Relaxed crystal structures

PdSe2I2Br4 (P-1), relaxed in r2SCAN+rVV10:
{"group": "P-1", "cell": {"a": 4.399, "b": 7.589, "c": 9.183, "alpha": 104.62, "beta": 99.76, "gamma": 93.36}, "sites": [["Pd", "1a", 0, 0, 0], ["Se", "2i", 0.3262, 0.2186, 0.2175], ["I", "2i", 0.0605, 0.5109, 0.2162], ["Br", "2i", 0.2282, 0.1621, 0.4451], ["Br", "2i", 0.3118, 0.1596, 0.8636]]}

PdSeCl (C2/m), relaxed in r2SCAN+rVV10:
{"group": "C2/m", "cell": {"a": 20.351, "b": 3.448, "c": 4.666, "beta": 122.56}, "sites": [["Pd", "4i", 0.1251, 0.5, 0.199], ["Se", "4i", 0.0568, 0, 0.2876], ["Cl", "4i", 0.1914, 0, 0.0947]]}

Pd2SeSCl2 (Cm), relaxed in r2SCAN+rVV10:
{"group": "Cm", "cell": {"a": 20.609, "b": 3.402, "c": 4.374, "beta": 119.71}, "sites": [["Pd", "2a", 0.1242, 0.5, 0.188], ["Pd", "2a", 0.8877, 0.5, 0.8337], ["Se", "2a", 0.0568, 0, 0.2928], ["S", "2a", 0.9519, 0, 0.7541], ["Cl", "2a", 0.1929, 0, 0.0869], ["Cl", "2a", 0.8172, 0, 0.915]]}

Pd3SeS3Cl2 (Cm), relaxed in r2SCAN+rVV10:
{"group": "Cm", "cell": {"a": 7.483, "b": 3.436, "c": 14.369, "beta": 90.5}, "sites": [["Pd", "2a", 0, 0.5, 0], ["Pd", "2a", 0.9422, 0.5, 0.3111], ["Pd", "2a", 0.0499, 0.5, 0.7033], ["Se", "2a", 0.0712, 0, 0.2173], ["S", "2a", 0.8799, 0, 0.0911], ["S", "2a", 0.1183, 0, 0.9082], ["S", "2a", 0.9433, 0, 0.7925], ["Cl", "2a", 0.827, 0, 0.4097], ["Cl", "2a", 0.1545, 0, 0.6028]]}

Pd3SeS3Cl2 (Cm), relaxed in r2SCAN:
{"group": "Cm", "cell": {"a": 7.971, "b": 3.442, "c": 14.532, "beta": 91}, "sites": [["Pd", "2a", 0, 0.5, 0], ["Pd", "2a", 0.9398, 0.5, 0.3057], ["Pd", "2a", 0.0556, 0.5, 0.7078], ["Se", "2a", 0.0625, 0, 0.2148], ["S", "2a", 0.8868, 0, 0.0892], ["S", "2a", 0.1127, 0, 0.9105], ["S", "2a", 0.9522, 0, 0.7942], ["Cl", "2a", 0.8286, 0, 0.4013], ["Cl", "2a", 0.1581, 0, 0.6104]]}

Pd2SeCl2 (Imm2), relaxed in r2SCAN+rVV10:
{"group": "Imm2", "cell": {"a": 16.059, "b": 3.385, "c": 3.929}, "sites": [["Se", "2a", 0, 0, 0.5], ["Pd", "4c", 0.0871, 0.5, 0.2191], ["Cl", "4c", 0.1748, 0, -0.0136]]}

Pd2SeS2Cl (C2/m), relaxed in r2SCAN+rVV10:
{"group": "C2/m", "cell": {"a": 7.436, "b": 3.471, "c": 18.815, "beta": 91.95}, "sites": [["Pd", "4i", 0.9769, 0.5, 0.1144], ["Pd", "4i", 0.9386, 0.5, 0.3514], ["Se", "4i", 0.0618, 0, 0.2799], ["S", "4i", 0.0894, 0, 0.0445], ["S", "4i", 0.8624, 0, 0.1837], ["Cl", "4i", 0.8301, 0, 0.4265]]}
